Relaxed crystal structures

WZn3As4 (P-43m), relaxed in r2SCAN+rVV10:
{"group": "P-43m", "cell": {"a": 5.689}, "sites": [["W", "1a", 0, 0, 0], ["Zn", "3d", 0.5, 0, 0], ["As", "4e", 0.2494, 0.2494, 0.2494]]}

WZn3As4 (Pmn21), relaxed in r2SCAN+rVV10:
{"group": "Pmn2_1", "cell": {"a": 7.951, "b": 6.887, "c": 6.582}, "sites": [["W", "2a", 0, 0.8291, 0], ["Zn", "2a", 0, 0.1579, 0.5049], ["Zn", "4b", 0.2486, 0.3297, 0.0094], ["As", "2a", 0, 0.8261, 0.3599], ["As", "2a", 0, 0.1545, 0.8799], ["As", "4b", 0.2524, 0.3332, 0.3828]]}

WZn3As4 (P3m1), relaxed in r2SCAN+rVV10:
{"group": "P3m1", "cell": {"a": 3.857, "c": 12.197}, "sites": [["W", "1b", "1/3", "2/3", 0], ["As", "1a", 0, 0, 0.1179], ["Zn", "1a", 0, 0, 0.3185], ["As", "1b", "1/3", "2/3", 0.3805], ["As", "1b", "1/3", "2/3", 0.5793], ["Zn", "1a", 0, 0, 0.6508], ["Zn", "1b", "1/3", "2/3", 0.7809], ["As", "1a", 0, 0, 0.8874]]}

WZn3As4 (P1), relaxed in r2SCAN+rVV10:
{"group": "P1", "cell": {"a": 6.812, "b": 6.902, "c": 26.163, "alpha": 85.69, "beta": 92.28, "gamma": 74.69}, "sites": [["W", "1a", 0.087, 0.211, 0.1041], ["W", "1a", 0.5808, 0.211, 0.1014], ["W", "1a", 0.1822, 0.8164, 0.0628], ["W", "1a", 0.6795, 0.8079, 0.0619], ["W", "1a", 0.9106, 0.7906, 0.8909], ["W", "1a", 0.4094, 0.792, 0.8927], ["W", "1a", 0.8137, 0.1859, 0.9314], ["W", "1a", 0.3159, 0.1917, 0.9323], ["As", "1a", 0.2707, 0.4819, 0.134], ["As", "1a", 0.762, 0.4818, 0.1294], ["As", "1a", 1.0026, 0.5372, 0.0434], ["As", "1a", 0.4933, 0.5373, 0.0425], ["As", "1a", 0.4188, 0.9195, 0.1336], ["As", "1a", 0.9114, 0.9118, 0.1339], ["As", "1a", 0.8475, 0.1141, 0.032], ["As", "1a", 0.3517, 0.1123, 0.0316], ["As", "1a", 0.7203, 0.5199, 0.8619], ["As", "1a", 0.232, 0.5185, 0.8663], ["As", "1a", -0.0055, 0.463, 0.9516], ["As", "1a", 0.4993, 0.4637, 0.9518], ["As", "1a", 0.5813, 0.075, 0.8591], ["As", "1a", 0.0822, 0.0933, 0.8586], ["As", "1a", 0.1466, 0.8899, 0.9622], ["As", "1a", 0.6428, 0.89, 0.9623], ["As", "1a", 0.1206, 0.1267, 0.2074], ["As", "1a", 0.7463, 0.5499, 0.2221], ["As", "1a", 0.633, 0.0285, 0.2865], ["As", "1a", 0.2286, 0.6201, 0.2923], ["As", "1a", 0.177, 0.0865, 0.3677], ["As", "1a", 0.7099, 0.535, 0.373], ["As", "1a", 0.7198, -0.0032, 0.4575], ["As", "1a", 0.2406, 0.5441, 0.4553], ["As", "1a", 0.2532, 1.0195, 0.5322], ["As", "1a", 0.7351, 0.4739, 0.5344], ["As", "1a", 0.7738, 0.9379, 0.6221], ["As", "1a", 0.252, 0.488, 0.6131], ["As", "1a", 0.2957, 0.9868, 0.7003], ["As", "1a", 0.7279, 0.4213, 0.7004], ["As", "1a", 0.8888, 0.8688, 0.7869], ["As", "1a", 0.2654, 0.4296, 0.7708], ["Zn", "1a", 0.4468, 0.8327, 0.2297], ["Zn", "1a", 0.0621, 0.6362, 0.2069], ["Zn", "1a", 0.7083, 0.1836, 0.2023], ["Zn", "1a", 0.0006, 0.9835, 0.2927], ["Zn", "1a", 0.6013, 0.3949, 0.2955], ["Zn", "1a", 0.2625, 0.263, 0.2784], ["Zn", "1a", 0.5674, 0.9365, 0.3743], ["Zn", "1a", 0.3345, 0.708, 0.376], ["Zn", "1a", 0.092, 0.4545, 0.3731], ["Zn", "1a", 0.0949, 0.9237, 0.4506], ["Zn", "1a", 0.8625, 0.6221, 0.4539], ["Zn", "1a", 0.608, 0.3698, 0.4523], ["Zn", "1a", 0.6249, 0.8403, 0.5412], ["Zn", "1a", 0.1132, 0.3909, 0.5345], ["Zn", "1a", 0.8767, 0.0946, 0.54], ["Zn", "1a", 0.1507, 0.8628, 0.6149], ["Zn", "1a", 0.6395, 0.3284, 0.6163], ["Zn", "1a", 0.3955, 0.1048, 0.6164], ["Zn", "1a", 0.6764, 0.8042, 0.7096], ["Zn", "1a", 0.3518, 0.6211, 0.6969], ["Zn", "1a", 0.0933, 0.3518, 0.6865], ["Zn", "1a", 0.2742, 0.8235, 0.7904], ["Zn", "1a", 0.8935, 0.4877, 0.7807], ["Zn", "1a", 0.6165, 0.1981, 0.7666]]}

WZn3As4 (P-1), relaxed in r2SCAN+rVV10:
{"group": "P-1", "cell": {"a": 6.83, "b": 6.913, "c": 25.92, "alpha": 91.43, "beta": 87.46, "gamma": 74.61}, "sites": [["W", "2i", 0.0401, 0.2617, 0.1075], ["W", "2i", 0.5376, 0.2617, 0.1047], ["W", "2i", 0.1547, 0.8466, 0.0661], ["W", "2i", 0.6544, 0.8386, 0.0651], ["As", "2i", 0.2109, 0.5476, 0.1375], ["As", "2i", 0.7059, 0.5464, 0.133], ["As", "2i", 0.9843, 0.558, 0.0463], ["As", "2i", 0.4768, 0.5589, 0.0456], ["As", "2i", 0.3602, 0.9858, 0.1368], ["As", "2i", 0.8522, 0.9785, 0.1378], ["As", "2i", 0.8347, 0.1294, 0.035], ["As", "2i", 0.3389, 0.1282, 0.0348], ["As", "2i", 0.0265, 0.2273, 0.2109], ["As", "2i", 0.6488, 0.6606, 0.2266], ["As", "2i", 0.5031, 0.1737, 0.2897], ["As", "2i", 0.1042, 0.7623, 0.2994], ["As", "2i", -0.0004, 0.2578, 0.3702], ["As", "2i", 0.5507, 0.742, 0.3769], ["As", "2i", 0.5072, 0.2267, 0.4569], ["As", "2i", 0.0396, 0.7339, 0.4621], ["Zn", "2i", 0.3481, 0.9481, 0.233], ["Zn", "2i", 0.9727, 0.7376, 0.2122], ["Zn", "2i", 0.6097, 0.291, 0.2058], ["Zn", "2i", 0.8689, 0.1186, 0.2941], ["Zn", "2i", 0.4766, 0.5435, 0.3023], ["Zn", "2i", 0.1438, 0.4043, 0.2791], ["Zn", "2i", 0.3805, 0.1306, 0.3766], ["Zn", "2i", 0.1631, 0.8865, 0.3871], ["Zn", "2i", 0.9279, 0.6227, 0.3753], ["Zn", "2i", 0.8814, 0.1292, 0.4527], ["Zn", "2i", 0.668, 0.8364, 0.4651], ["Zn", "2i", 0.4207, 0.5848, 0.4493]]}

WZn3As4 (P-1), relaxed in r2SCAN+rVV10:
{"group": "P-1", "cell": {"a": 6.804, "b": 6.904, "c": 33.977, "alpha": 90.65, "beta": 88.45, "gamma": 74.14}, "sites": [["W", "2i", 0.0479, 0.2557, 0.082], ["W", "2i", 0.5465, 0.2541, 0.0801], ["W", "2i", 0.1604, 0.8424, 0.0504], ["W", "2i", 0.658, 0.8338, 0.0497], ["W", "2i", 0.6679, 0.8641, 0.3459], ["As", "2i", 0.2208, 0.5384, 0.1051], ["As", "2i", 0.714, 0.5379, 0.1019], ["As", "2i", 0.9884, 0.5552, 0.0352], ["As", "2i", 0.4815, 0.5549, 0.0348], ["As", "2i", 0.3699, 0.9778, 0.1047], ["As", "2i", 0.8645, 0.9664, 0.1052], ["As", "2i", 0.8373, 0.1271, 0.0267], ["As", "2i", 0.3418, 0.1256, 0.0265], ["As", "2i", 0.0405, 0.217, 0.1605], ["As", "2i", 0.6699, 0.6519, 0.1728], ["As", "2i", 0.5242, 0.1648, 0.2223], ["As", "2i", 0.124, 0.7578, 0.2298], ["As", "2i", 0.0325, 0.2558, 0.2821], ["As", "2i", 0.5609, 0.7189, 0.2875], ["As", "2i", 0.536, 0.2283, 0.3445], ["As", "2i", 0.0365, 0.7636, 0.3479], ["As", "2i", 0.0283, 0.2531, 0.4046], ["As", "2i", 0.5296, 0.7475, 0.4047], ["As", "2i", 0.0287, 0.7516, 0.4666], ["As", "2i", 0.5076, 0.2541, 0.4687], ["Zn", "2i", 0.3676, 0.9427, 0.1785], ["Zn", "2i", 1.0008, 0.7224, 0.1637], ["Zn", "2i", 0.6348, 0.2667, 0.1573], ["Zn", "2i", 0.892, 0.1052, 0.2279], ["Zn", "2i", 0.4792, 0.5343, 0.2257], ["Zn", "2i", 0.1428, 0.4, 0.2138], ["Zn", "2i", 0.391, 0.0921, 0.2873], ["Zn", "2i", 0.9506, 0.6206, 0.2845], ["Zn", "2i", 0.9178, 0.143, 0.3435], ["Zn", "2i", 0.4128, 0.5989, 0.3464], ["Zn", "2i", 0.3949, 0.1267, 0.4073], ["Zn", "2i", 0.9108, 0.6146, 0.4083], ["Zn", "2i", 0.4007, 0.6221, 0.4666], ["Zn", "2i", 0.1368, 0.3406, 0.4757], ["Zn", "2i", 0.8705, 0.1063, 0.4573]]}

WZn3As4 (P-1), relaxed in r2SCAN+rVV10:
{"group": "P-1", "cell": {"a": 6.621, "b": 7.063, "c": 15.028, "alpha": 89.25, "beta": 82.41, "gamma": 62.25}, "sites": [["W", "2i", 0.0319, 0.1806, 0.0004], ["W", "2i", 0.4638, 0.8168, 0.0041], ["Zn", "2i", 0.013, 0.8031, 0.3736], ["Zn", "2i", 0.0805, 0.1672, 0.3512], ["Zn", "2i", 0.1051, 0.736, 0.8036], ["Zn", "2i", 0.2997, 0.1637, 0.727], ["Zn", "2i", 0.4456, 0.4778, 0.2568], ["Zn", "2i", 0.5025, 0.2588, 0.4944], ["As", "2i", 0.0755, 0.4791, 0.2476], ["As", "2i", 0.1163, 0.3092, 0.4896], ["As", "2i", 0.1318, 0.4572, 0.0774], ["As", "2i", 0.1336, 0.9024, 0.1284], ["As", "2i", 0.2968, 0.8372, 0.6594], ["As", "2i", 0.3745, 0.0683, 0.8781], ["As", "2i", 0.3885, 0.5488, 0.9127], ["As", "2i", 0.3929, 0.7809, 0.3571]]}
